Relaxed point defects in CdMg5Sn6As12 (I-4)

Each is one defect in a periodic cell, named by the atoms that it adds and removes. Nearby atoms may have rearranged, and its site needn't be the most stable one. Unless it was free, the lattice is the bulk crystal's, which may come from another functional.

Cd in place of one As atom (As47Cd5Mg20Sn24, charge +2, atomic moments summing to 0.6 μB), relaxed in r2SCAN:
96
Lattice="0 12.1716 0 12.1716 6.0858 0 3.0429 -3.0429 -17.9386" pbc="T T T"
Sn 6.087 6.087 -17.908
Sn 12.108 6.134 -17.924
Cd 9.07 9.17 -17.916
Cd 4.821 -1.616 -16.54
As 7.586 1.513 -16.474
As 13.665 7.669 -16.471
As 4.575 4.547 -16.415
As 10.635 4.562 -16.412
As 7.543 7.654 -16.375
As 10.664 10.638 -16.426
As 13.657 13.682 -16.343
Mg 9.109 6.093 -14.958
Mg 9.092 12.126 -14.998
Sn 6.113 3.035 -14.927
Sn 12.105 3.032 -14.873
Mg 3.043 6.034 -14.943
Sn 12.162 9.142 -14.88
Mg 2.782 0.115 -14.829
Sn 6.02 8.905 -14.635
As 4.552 1.437 -13.51
As 7.692 4.521 -13.439
As 13.735 4.478 -13.398
As 10.594 7.591 -13.446
As 7.647 10.582 -13.437
As 13.76 10.616 -13.419
As 10.544 13.648 -13.44
As 4.435 7.424 -13.249
Sn 12.163 6.074 -11.965
Sn 6.104 12.125 -11.957
Sn 12.162 12.149 -11.982
Mg 3.074 2.971 -11.938
Mg 9.139 3.009 -11.879
Sn 6.124 5.954 -11.886
Mg 9.149 9.083 -11.872
Mg 3.037 9.086 -11.818
As 13.7 7.563 -10.463
As 7.615 1.46 -10.446
As 4.559 4.491 -10.412
As 10.644 4.582 -10.448
As 7.61 7.542 -10.434
As 4.56 10.671 -10.439
As 10.642 10.672 -10.448
As 13.667 13.621 -10.426
Mg 3.052 0.008 -8.974
Mg 3.06 6.055 -8.975
Mg 9.154 6.08 -8.952
Sn 6.085 9.11 -8.963
Sn 12.184 9.13 -8.973
Mg 9.138 12.159 -8.955
Sn 12.169 15.207 -8.961
Sn 6.102 2.983 -8.922
As 4.531 1.487 -7.452
As 7.657 4.55 -7.49
As 1.561 4.566 -7.48
As 4.525 7.602 -7.486
As 10.63 7.616 -7.486
As 7.634 10.64 -7.494
As 1.553 10.665 -7.511
As 10.615 13.699 -7.481
Mg 6.12 6.102 -6.067
Mg 12.191 6.103 -6.062
Mg 12.18 12.189 -6.051
Sn 3.058 3.052 -5.956
Sn 9.125 9.133 -5.967
Sn 3.052 9.167 -5.979
Mg 6.107 12.161 -6.029
Sn 9.156 15.233 -5.943
As 1.529 1.466 -4.506
As 4.6 4.647 -4.529
As 10.663 4.682 -4.502
As 1.513 7.604 -4.524
As 7.616 7.553 -4.487
As 4.566 10.735 -4.494
As 10.615 10.757 -4.529
As 7.64 13.628 -4.51
Sn 6.145 3.081 -3.093
Mg 3.127 6.206 -3.068
Sn 12.184 9.196 -3.135
Sn 6.095 9.158 -3.047
Mg 3.082 12.236 -2.97
Sn 12.183 15.275 -3.05
Mg 9.166 6.136 -2.95
Mg 9.14 12.202 -2.939
As 1.468 4.747 -1.705
As 7.626 4.584 -1.527
As 4.589 7.659 -1.503
As 10.678 7.756 -1.512
As 1.56 10.698 -1.495
As 7.556 10.698 -1.502
As 4.607 13.786 -1.549
As 10.675 13.764 -1.525
Sn 3.04 3.277 -0.269
Cd 11.889 5.913 -0.185
Cd 0.005 6.135 -0.032
Cd 6.103 6.094 -0.029
Sn 9.118 15.22 -0.004

Cd in place of one Sn atom (As48Cd5Mg20Sn23, charge -2), relaxed in r2SCAN:
96
Lattice="0 12.1716 0 12.1716 6.0858 0 3.0429 -3.0429 -17.9386" pbc="T T T"
Sn 6.088 0.003 -17.936
Cd 3.062 3.061 -17.88
Cd 9.109 9.115 -17.881
As 4.579 -1.537 -16.419
As 7.597 1.54 -16.418
As 4.576 4.544 -16.396
As 10.628 4.539 -16.423
As 7.601 7.628 -16.397
As 13.66 7.605 -16.429
As 10.685 10.655 -16.43
As 13.719 13.72 -16.424
Mg 3.044 -0.001 -14.986
Mg 3.069 6.051 -14.985
Mg 9.1 6.116 -14.984
Mg 9.126 12.171 -14.985
Sn 6.029 3.043 -14.917
Sn 12.172 3.042 -14.918
Sn 6.146 9.125 -14.92
Sn 12.17 9.129 -14.9
As 7.67 4.542 -13.452
As 4.502 7.629 -13.457
As 4.493 1.5 -13.42
As 13.767 4.552 -13.442
As 10.588 7.601 -13.43
As 7.68 10.666 -13.417
As 13.751 10.655 -13.43
As 10.575 13.706 -13.444
Sn 6.085 -0.004 -11.979
Sn 6.085 6.087 -12.027
Sn 12.184 6.086 -11.995
Sn 12.157 12.174 -11.995
Mg 3.045 3.043 -11.904
Mg 9.119 3.049 -11.894
Mg 3.054 9.12 -11.897
Mg 9.126 9.126 -11.897
As 4.559 4.615 -10.468
As 10.656 4.603 -10.452
As 7.603 7.561 -10.46
As 13.708 7.568 -10.451
As 13.685 13.659 -10.455
As 7.602 1.489 -10.444
As 4.568 10.676 -10.438
As 10.643 10.686 -10.448
Mg 3.044 -0.009 -8.959
Sn 6.075 3.054 -8.981
Mg 3.045 6.095 -8.973
Mg 9.131 6.088 -8.97
Sn 6.09 9.115 -8.963
Sn 12.183 9.133 -8.98
Mg 9.124 12.174 -8.965
Sn 12.171 15.217 -8.964
As 4.533 1.525 -7.494
As 1.558 4.573 -7.494
As 7.632 4.566 -7.497
As 4.527 7.607 -7.474
As 10.631 7.614 -7.5
As 1.557 10.645 -7.473
As 7.646 10.644 -7.484
As 10.61 13.696 -7.485
Sn 3.044 3.046 -5.951
Mg 6.094 6.09 -6.034
Mg 12.166 6.086 -6.035
Mg 6.079 12.163 -6.045
Mg 12.181 12.186 -6.042
Sn 9.112 3.047 -5.949
Sn 3.046 9.13 -5.918
Sn 9.15 9.129 -5.949
As 1.524 1.461 -4.507
As 4.568 4.628 -4.504
As 10.627 4.631 -4.518
As 1.515 7.541 -4.488
As 7.635 7.543 -4.518
As 4.578 10.721 -4.49
As 10.661 10.731 -4.502
As 7.604 13.614 -4.502
Sn 6.088 3.039 -3.028
Mg 9.13 6.086 -2.956
Sn 6.075 9.077 -3.031
Sn 12.174 9.135 -3.027
Sn 12.189 15.271 -3.03
Mg 3.083 6.105 -2.947
Mg 3.013 12.154 -2.95
Mg 9.133 12.173 -2.946
As 7.614 4.537 -1.501
As 1.509 4.571 -1.512
As 4.584 7.625 -1.545
As 10.643 7.639 -1.502
As 1.505 10.643 -1.546
As 7.564 10.655 -1.531
As 4.579 13.692 -1.513
As 10.698 13.696 -1.531
Cd 6.049 6.098 -0.058
Cd 0.035 12.166 -0.058
Cd 3.04 9.133 0.001
Sn 9.08 9.141 -0.004
Sn 9.179 15.208 -0.005

Cd in place of one Sn atom (As48Cd5Mg20Sn23, charge -1, atomic moments summing to 0.6 μB), relaxed in r2SCAN:
96
Lattice="0 12.1716 0 12.1716 6.0858 0 3.0429 -3.0429 -17.9386" pbc="T T T"
Sn 6.088 0.002 -17.931
Cd 3.055 3.055 -17.883
Cd 6.086 6.088 -17.9
Sn 12.135 6.086 -17.933
Cd 9.118 9.117 -17.884
Sn 12.21 12.175 -17.932
As 4.591 -1.547 -16.419
As 7.585 1.548 -16.418
As 4.586 4.521 -16.402
As 10.63 4.539 -16.422
As 7.594 7.649 -16.403
As 13.661 7.606 -16.429
As 10.683 10.654 -16.429
As 13.718 13.722 -16.425
Mg 3.04 -0.006 -14.987
Mg 3.074 6.049 -14.989
Mg 9.096 6.121 -14.986
Mg 9.127 12.177 -14.985
Sn 6.029 3.038 -14.885
Sn 12.173 3.044 -14.905
Sn 6.146 9.13 -14.889
Sn 12.17 9.129 -14.891
As 7.671 4.549 -13.451
As 4.504 7.621 -13.456
As 4.488 1.489 -13.415
As 13.766 4.555 -13.441
As 10.586 7.602 -13.433
As 7.686 10.676 -13.413
As 13.757 10.656 -13.434
As 10.578 13.704 -13.444
Sn 6.086 6.085 -12.015
Sn 12.18 6.086 -11.99
Sn 6.084 12.166 -11.967
Sn 12.161 12.174 -11.992
Mg 3.042 3.041 -11.901
Mg 9.12 3.051 -11.895
Mg 3.053 9.119 -11.898
Mg 9.128 9.127 -11.894
As 4.561 4.61 -10.465
As 10.654 4.602 -10.452
As 7.606 7.563 -10.459
As 10.645 10.687 -10.45
As 13.686 13.661 -10.456
As 7.603 1.493 -10.445
As 13.704 7.568 -10.45
As 4.567 10.672 -10.436
Mg 3.043 -0.009 -8.961
Sn 6.078 3.054 -8.978
Mg 3.044 6.094 -8.976
Mg 9.131 6.089 -8.969
Sn 6.09 9.114 -8.963
Sn 12.179 9.133 -8.978
Mg 9.123 12.174 -8.967
Sn 12.171 15.216 -8.966
As 4.533 1.525 -7.495
As 1.556 4.574 -7.496
As 7.636 4.566 -7.492
As 4.528 7.603 -7.478
As 10.627 7.615 -7.496
As 1.554 10.646 -7.476
As 7.645 10.645 -7.487
As 10.611 13.695 -7.488
Sn 3.044 3.049 -5.961
Mg 6.093 6.09 -6.037
Mg 12.165 6.086 -6.041
Sn 9.145 9.134 -5.952
Mg 6.083 12.17 -6.049
Mg 12.176 12.181 -6.046
Sn 9.116 15.214 -5.952
Sn 3.045 9.129 -5.933
As 1.521 1.466 -4.516
As 4.568 4.627 -4.51
As 10.627 4.635 -4.517
As 1.514 7.54 -4.499
As 7.633 7.541 -4.516
As 4.576 10.722 -4.502
As 10.656 10.731 -4.498
As 7.607 13.616 -4.499
Sn 6.083 3.039 -3.036
Mg 3.062 6.092 -2.963
Mg 9.13 6.088 -2.958
Sn 6.075 9.092 -3.043
Sn 12.176 9.135 -3.037
Mg 3.025 12.173 -2.968
Sn 12.186 15.259 -3.043
Mg 9.133 12.175 -2.942
As 4.564 7.624 -1.562
As 1.531 10.637 -1.564
As 7.602 4.549 -1.511
As 1.505 4.565 -1.512
As 10.659 7.625 -1.512
As 7.575 10.643 -1.526
As 4.584 13.695 -1.514
As 10.688 13.708 -1.525
Cd 6.045 6.099 -0.039
Cd 0.045 12.161 -0.042

Sn in place of one Cd atom (As48Cd3Mg20Sn25, charge +2), relaxed in r2SCAN:
96
Lattice="0 12.1716 0 12.1716 6.0858 0 3.0429 -3.0429 -17.9386" pbc="T T T"
Cd 9.077 3.035 -17.936
Sn 6.114 6.072 -17.879
Sn 12.146 6.1 -17.881
Cd 9.185 9.134 -17.937
As 4.567 -1.53 -16.417
As 7.569 1.51 -16.414
As 4.575 4.537 -16.42
As 10.638 4.535 -16.422
As 7.622 7.639 -16.422
As 13.682 7.636 -16.421
As 10.688 10.663 -16.413
As 13.689 13.708 -16.415
Mg 2.986 0.015 -14.954
Mg 3.097 6.073 -14.956
Mg 9.128 6.086 -14.956
Mg 9.128 12.172 -14.981
Sn 6.081 3.032 -14.875
Sn 12.16 3.103 -14.853
Sn 6.095 9.071 -14.857
Sn 12.174 9.138 -14.875
As 7.657 10.651 -13.459
As 13.768 10.666 -13.45
As 10.599 13.693 -13.458
As 4.489 1.504 -13.448
As 7.677 4.553 -13.439
As 13.767 4.572 -13.403
As 4.488 7.604 -13.408
As 10.579 7.619 -13.438
Sn 6.081 -0.003 -11.977
Sn 6.095 6.07 -11.967
Sn 12.159 6.105 -11.962
Sn 12.178 12.174 -11.98
Mg 3.043 3.044 -11.904
Mg 9.139 3.039 -11.894
Mg 3.043 9.13 -11.856
Mg 9.117 9.135 -11.894
As 7.617 1.479 -10.462
As 4.559 4.591 -10.453
As 7.609 7.573 -10.451
As 13.693 7.59 -10.451
As 10.641 10.696 -10.462
As 10.648 4.597 -10.447
As 4.566 10.691 -10.439
As 13.694 13.65 -10.444
Mg 3.038 0.011 -8.973
Sn 6.091 3.036 -8.983
Mg 3.05 6.084 -8.964
Mg 9.125 6.084 -8.971
Sn 6.087 9.126 -8.963
Sn 12.165 9.145 -8.974
Mg 9.122 12.166 -8.964
Sn 12.17 15.207 -8.968
As 4.535 1.523 -7.496
As 1.549 4.579 -7.484
As 7.636 4.561 -7.495
As 4.535 7.605 -7.478
As 10.614 7.614 -7.501
As 1.559 10.648 -7.499
As 7.636 10.649 -7.475
As 10.618 13.681 -7.486
Mg 12.171 6.087 -6.086
Sn 3.056 3.058 -5.979
Mg 6.097 6.087 -6.045
Sn 3.042 9.136 -5.963
Sn 9.131 9.122 -5.96
Mg 6.071 12.168 -6.046
Mg 12.17 12.174 -6.028
Sn 9.115 15.2 -5.978
As 1.539 1.435 -4.541
As 4.563 4.644 -4.504
As 10.635 4.649 -4.539
As 7.62 7.538 -4.486
As 1.52 7.563 -4.483
As 4.554 10.716 -4.484
As 10.653 10.696 -4.482
As 7.609 13.611 -4.507
Sn 6.085 3.04 -3.079
Sn 6.086 9.126 -3.05
Sn 12.232 9.124 -3.095
Sn 12.112 15.217 -3.093
Mg 9.103 6.028 -2.982
Mg 3.04 6.091 -2.968
Mg 3.067 12.224 -2.982
Mg 9.131 12.166 -2.968
As 1.5 4.552 -1.528
As 7.558 4.562 -1.52
As 4.555 7.638 -1.52
As 10.662 7.607 -1.527
As 1.511 10.647 -1.527
As 7.617 10.617 -1.522
As 4.612 13.691 -1.52
As 10.671 13.704 -1.526
Sn 3.07 3.056 -0.064
Sn 9.103 15.203 -0.061
Sn 0.001 -0.001 -0.002
Cd 0.001 6.085 -0.005

Sn in place of one Mg atom (As108Cd9Mg44Sn55, charge +2), relaxed in r2SCAN:
216
Lattice="18.2574 0 0 0 18.2574 0 9.1287 9.1287 17.9386" pbc="T T T"
Cd 6.1 0.003 0.005
Sn 9.13 3.042 0.001
Cd 12.158 6.083 0.005
Sn 9.13 9.13 0.004
Sn 15.222 9.138 0.001
Cd 0 12.171 0
Cd 6.095 12.174 0.004
Cd 12.163 12.169 0.003
Sn 3.037 15.203 0
Sn 9.129 15.211 0.004
As 1.529 1.469 1.481
As 7.625 1.508 1.522
As 13.691 1.513 1.515
As 4.568 4.571 1.512
As 10.634 4.577 1.521
As 16.73 4.617 1.481
As 1.537 7.63 1.518
As 7.621 7.596 1.527
As 13.734 7.565 1.511
As 4.563 10.662 1.522
As 10.641 10.656 1.523
As 16.724 10.668 1.52
As 1.535 13.675 1.521
As 7.618 13.686 1.525
As 13.695 13.68 1.524
As 10.637 16.746 1.525
As 16.722 16.713 1.516
As 4.525 16.777 1.508
Mg 6.108 3.043 2.965
Mg 12.148 3.043 2.965
Sn 18.258 3.043 2.968
Sn 3.068 6.117 2.988
Mg 6.086 9.125 2.969
Mg 12.178 9.114 2.958
Mg 18.257 9.154 2.969
Sn 3.05 12.17 3.047
Sn 9.129 12.17 3.049
Sn 15.208 12.172 3.048
Mg 6.078 15.23 2.957
Mg 12.169 15.219 2.97
Mg 18.256 15.19 2.968
Sn 15.191 18.225 2.989
Sn 9.127 6.086 3.051
Sn 15.209 6.116 3.116
Sn 3.05 18.225 3.114
Sn 9.131 18.255 3.05
As 7.534 4.571 4.507
As 13.605 4.573 4.506
As 19.714 4.595 4.546
As 4.623 7.587 4.507
As 10.722 7.601 4.498
As 16.812 7.635 4.518
As 7.534 10.653 4.504
As 13.611 10.655 4.498
As 19.709 10.661 4.509
As 4.645 13.688 4.497
As 10.723 13.689 4.503
As 16.806 13.681 4.507
As 7.535 16.741 4.498
As 19.703 16.708 4.518
As 13.634 16.756 4.508
As 16.8 19.75 4.545
As 4.651 19.77 4.503
As 10.724 19.771 4.506
Sn 9.129 3.043 5.948
Sn 9.13 9.131 5.947
Sn 9.128 15.213 5.946
Sn 15.187 3.105 5.995
Sn 3.039 9.135 5.953
Sn 15.197 9.155 5.97
Sn 3.06 15.19 5.97
Sn 15.219 15.209 5.952
Sn 3.07 21.239 5.994
Mg 6.096 6.086 6.056
Mg 12.151 6.1 6.069
Mg 18.179 6.114 6.096
Mg 6.091 12.171 6.057
Mg 12.168 12.176 6.058
Mg 18.258 12.174 6.063
Mg 6.108 18.247 6.068
Mg 18.336 18.232 6.095
Mg 12.163 18.26 6.056
As 4.552 4.535 7.482
As 10.646 4.522 7.488
As 16.73 4.531 7.532
As 7.611 7.647 7.49
As 13.689 7.647 7.495
As 19.782 7.625 7.476
As 4.563 10.611 7.488
As 10.649 10.612 7.486
As 16.737 10.618 7.496
As 7.612 13.732 7.49
As 13.697 13.733 7.492
As 19.781 13.727 7.5
As 4.572 16.697 7.49
As 10.649 16.697 7.485
As 16.735 16.718 7.471
As 7.613 19.822 7.492
As 13.708 19.808 7.486
As 19.787 19.812 7.536
Sn 9.126 6.084 8.971
Sn 15.197 6.109 9.005
Sn 21.294 6.089 8.989
Mg 6.084 9.126 8.971
Mg 12.162 9.135 8.976
Mg 18.257 9.121 8.965
Sn 9.129 12.171 8.969
Sn 15.218 12.178 8.98
Sn 21.299 12.165 8.979
Mg 6.092 15.21 8.976
Mg 12.17 15.218 8.972
Mg 18.254 15.224 8.965
Sn 21.32 18.234 9.005
Sn 9.132 18.258 8.972
Sn 15.222 18.253 8.989
Mg 6.082 21.297 8.97
Mg 12.172 21.305 8.969
Mg 18.256 21.3 9.009
As 7.568 10.651 10.448
As 13.657 10.653 10.449
As 7.565 22.82 10.448
As 10.686 7.602 10.452
As 16.778 7.614 10.465
As 22.861 7.604 10.459
As 19.736 10.644 10.451
As 10.689 13.691 10.45
As 16.78 13.698 10.454
As 22.858 13.69 10.451
As 7.572 16.739 10.45
As 13.654 16.738 10.456
As 19.737 16.728 10.462
As 10.693 19.779 10.45
As 16.774 19.77 10.47
As 22.867 19.775 10.464
As 13.649 22.824 10.461
As 19.741 22.829 10.468
Mg 9.125 9.128 11.878
Mg 15.211 9.138 11.892
Mg 21.293 9.127 11.889
Mg 9.131 15.217 11.879
Mg 15.219 15.217 11.889
Mg 21.302 15.207 11.893
Mg 9.127 21.301 11.888
Mg 15.212 21.305 11.896
Mg 21.301 21.297 11.895
Sn 12.177 12.175 11.984
Sn 18.259 12.172 11.994
Sn 24.34 12.168 11.984
Sn 12.175 18.265 11.996
Sn 18.267 18.253 12.009
Sn 24.355 18.254 12.001
Sn 12.163 24.346 12
Sn 18.252 24.347 12.009
Sn 24.343 24.336 11.996
As 7.611 7.681 13.432
As 13.695 7.683 13.438
As 19.78 7.684 13.446
As 10.654 10.573 13.425
As 16.735 10.577 13.441
As 22.817 10.578 13.433
As 7.604 13.771 13.428
As 13.698 13.765 13.437
As 19.783 13.766 13.445
As 10.648 16.662 13.429
As 16.736 16.66 13.442
As 22.821 16.66 13.436
As 7.618 19.847 13.448
As 13.698 19.855 13.445
As 19.788 19.851 13.449
As 16.729 22.75 13.446
As 22.818 22.746 13.441
As 10.641 22.753 13.444
Sn 9.129 12.172 14.849
Sn 15.214 12.173 14.888
Sn 21.302 12.17 14.889
Sn 9.138 18.251 14.89
Sn 15.222 18.261 14.89
Sn 21.306 18.253 14.896
Sn 9.12 24.349 14.889
Sn 15.209 24.348 14.896
Sn 21.293 24.339 14.891
Mg 12.169 9.129 14.972
Mg 18.256 9.131 14.985
Mg 24.327 9.111 14.959
Mg 12.185 15.233 14.959
Mg 18.258 15.213 14.984
Mg 24.343 15.214 14.974
Mg 12.171 21.306 14.979
Mg 18.256 21.301 14.982
Mg 24.342 21.296 14.979
As 13.701 10.653 16.43
As 19.796 10.666 16.422
As 25.882 10.656 16.383
As 10.634 13.685 16.385
As 16.721 13.675 16.424
As 22.816 13.687 16.435
As 13.711 16.748 16.419
As 19.793 16.745 16.423
As 25.872 16.742 16.424
As 10.634 19.771 16.419
As 16.726 19.766 16.425
As 22.808 19.767 16.429
As 13.709 22.83 16.426
As 19.791 22.831 16.423
As 25.883 22.827 16.417
As 22.805 25.85 16.421
As 10.645 25.856 16.425
As 16.723 25.852 16.425
Sn 24.328 12.115 17.9
Sn 12.19 12.225 17.898
Cd 15.235 15.231 17.928
Cd 9.205 15.264 17.896
Sn 12.191 18.281 17.921
Sn 24.325 24.318 17.922
Cd 27.311 27.338 17.895
Cd 21.281 27.369 17.929

Mg in place of one Sn atom (As108Cd9Mg46Sn53, charge -2), relaxed in r2SCAN:
216
Lattice="18.2574 0 0 0 18.2574 0 9.1287 9.1287 17.9386" pbc="T T T"
Cd 6.082 0.002 0.001
Cd 12.176 6.085 0.001
Sn 3.047 9.133 -0.001
Sn 9.133 9.133 0.009
Cd 0 12.171 0
Cd 6.089 12.175 0.007
Cd 12.167 12.17 0.007
Sn 3.039 15.218 -0.002
Sn 9.125 15.21 0.009
Sn 15.211 15.21 0
As 1.531 1.513 1.514
As 7.617 1.518 1.513
As 13.707 1.51 1.513
As 4.551 4.578 1.511
As 10.639 4.571 1.511
As 16.726 4.575 1.512
As 1.531 7.598 1.514
As 7.618 7.595 1.517
As 13.705 7.601 1.521
As 4.555 10.66 1.521
As 10.637 10.665 1.528
As 16.729 10.659 1.514
As 1.527 13.685 1.516
As 7.62 13.68 1.53
As 13.702 13.684 1.523
As 4.552 16.744 1.519
As 16.726 16.747 1.512
As 10.639 16.753 1.514
Mg 6.081 3.045 2.961
Mg 12.173 3.044 2.961
Mg 18.256 3.045 2.962
Sn 3.047 6.094 3.042
Sn 9.133 6.082 3.042
Sn 15.218 6.086 3.042
Mg 6.101 9.14 2.976
Mg 12.17 9.129 2.976
Mg 18.259 9.131 2.966
Sn 3.041 12.177 3.044
Sn 15.216 12.167 3.044
Mg 6.085 15.217 2.976
Mg 12.153 15.208 2.974
Mg 18.252 15.216 2.966
Sn 3.04 18.258 3.041
Sn 9.123 18.264 3.041
Sn 15.211 18.251 3.042
Sn 9.128 12.173 3.076
As 7.532 4.566 4.496
As 13.623 4.571 4.5
As 19.704 4.578 4.496
As 4.64 7.603 4.501
As 10.716 7.584 4.484
As 16.806 7.604 4.499
As 7.54 10.65 4.519
As 13.619 10.675 4.501
As 19.706 10.657 4.503
As 4.637 13.67 4.5
As 10.715 13.698 4.517
As 16.808 13.688 4.5
As 13.616 16.742 4.501
As 19.708 16.741 4.499
As 7.539 16.763 4.484
As 4.632 19.774 4.499
As 10.724 19.779 4.495
As 16.81 19.767 4.495
Sn 3.04 3.048 5.941
Sn 9.129 3.045 5.947
Sn 15.216 3.041 5.941
Sn 15.204 9.136 5.945
Sn 3.052 15.211 5.944
Mg 12.168 6.093 6.048
Sn 3.058 9.145 5.956
Sn 9.187 9.152 5.974
Sn 9.068 15.197 5.973
Sn 15.198 15.201 5.955
Mg 6.09 18.257 6.049
Mg 6.097 6.092 6.058
Mg 18.259 6.095 6.053
Mg 12.118 12.13 6.087
Mg 6.138 12.222 6.09
Mg 18.258 12.175 6.058
Mg 12.162 18.257 6.057
Mg 18.257 18.254 6.052
As 4.562 4.525 7.483
As 10.646 4.532 7.488
As 16.744 4.52 7.479
As 13.702 7.638 7.494
As 7.608 7.657 7.475
As 19.782 7.652 7.487
As 4.594 10.61 7.489
As 10.627 10.608 7.501
As 16.728 10.617 7.485
As 7.633 13.74 7.504
As 13.665 13.737 7.492
As 19.79 13.73 7.489
As 4.555 16.71 7.489
As 10.651 16.69 7.471
As 16.735 16.695 7.482
As 7.613 19.816 7.491
As 13.697 19.821 7.487
As 19.772 19.826 7.483
Mg 12.155 9.162 8.917
Mg 6.098 15.186 8.914
Sn 9.122 6.113 8.964
Sn 15.219 6.081 8.962
Sn 21.293 6.081 8.971
Mg 6.116 9.138 9.025
Mg 18.255 9.138 8.969
Mg 9.128 12.173 8.966
Sn 15.185 12.167 8.97
Sn 21.331 12.179 8.971
Mg 12.137 15.208 9.024
Mg 18.256 15.208 8.968
Sn 9.136 18.233 8.963
Sn 15.222 18.263 8.971
Sn 21.295 18.264 8.963
Mg 6.088 21.302 8.972
Mg 12.166 21.302 8.972
Mg 18.255 21.302 8.97
As 10.687 7.632 10.448
As 22.846 7.595 10.447
As 7.568 10.673 10.426
As 19.748 10.658 10.444
As 10.694 13.668 10.429
As 16.765 13.687 10.446
As 7.57 16.712 10.443
As 13.667 16.749 10.443
As 19.741 16.738 10.449
As 7.573 22.829 10.448
As 16.773 7.606 10.451
As 13.642 10.652 10.46
As 22.874 13.691 10.462
As 10.684 19.773 10.451
As 16.779 19.784 10.457
As 22.86 19.776 10.453
As 13.655 22.826 10.451
As 19.735 22.817 10.455
Mg 9.177 15.165 11.846
Mg 15.206 9.142 11.88
Mg 21.303 9.135 11.89
Mg 9.078 9.181 11.851
Mg 15.208 15.211 11.889
Mg 21.307 15.204 11.878
Mg 9.127 21.302 11.885
Mg 15.209 21.303 11.887
Mg 21.303 21.3 11.888
Sn 12.158 6.101 11.98
Sn 6.114 12.11 11.958
Sn 12.148 12.232 11.96
Sn 18.258 12.173 11.985
Sn 6.102 18.244 11.979
Sn 12.169 18.252 11.99
Sn 18.262 18.257 11.992
Sn 18.254 24.345 11.992
Sn 24.348 24.351 11.991
As 7.626 7.68 13.437
As 13.693 7.686 13.437
As 19.781 7.679 13.437
As 10.654 10.585 13.416
As 16.737 10.576 13.436
As 22.803 10.584 13.447
As 7.605 13.761 13.415
As 19.778 13.77 13.437
As 10.632 16.665 13.432
As 16.733 16.666 13.433
As 22.822 16.661 13.433
As 7.609 19.853 13.438
As 13.695 19.852 13.439
As 19.786 19.853 13.441
As 10.648 22.75 13.435
As 16.729 22.751 13.438
As 22.82 22.751 13.437
As 13.713 13.761 13.451
Sn 9.129 12.174 14.858
Sn 15.218 12.177 14.889
Sn 21.297 12.169 14.887
Sn 9.135 18.26 14.889
Sn 15.216 18.261 14.892
Sn 21.307 18.254 14.89
Sn 9.123 24.342 14.891
Sn 15.207 24.349 14.891
Sn 21.299 24.342 14.892
Mg 12.159 9.148 14.964
Mg 18.255 9.128 14.976
Mg 24.34 9.132 14.964
Mg 12.171 15.215 14.962
Mg 18.258 15.218 14.976
Mg 24.354 15.198 14.962
Mg 12.171 21.305 14.975
Mg 18.256 21.302 14.977
Mg 24.341 21.298 14.976
As 13.709 10.662 16.418
As 19.787 10.662 16.418
As 25.881 10.663 16.405
As 10.635 13.681 16.408
As 16.729 13.683 16.421
As 22.807 13.682 16.418
As 13.703 16.748 16.414
As 19.794 16.749 16.421
As 25.877 16.745 16.412
As 10.64 19.773 16.423
As 16.725 19.768 16.424
As 22.809 19.768 16.425
As 13.707 22.832 16.423
As 19.791 22.832 16.422
As 25.876 22.827 16.421
As 10.639 25.855 16.416
As 16.723 25.851 16.424
As 22.813 25.853 16.417
Cd 9.125 9.133 17.93
Cd 21.298 9.128 17.933
Sn 12.167 12.176 17.927
Sn 18.258 12.172 17.935
Sn 24.348 12.169 17.927
Cd 9.132 15.213 17.93
Cd 15.217 15.219 17.934
Sn 24.348 18.253 17.936
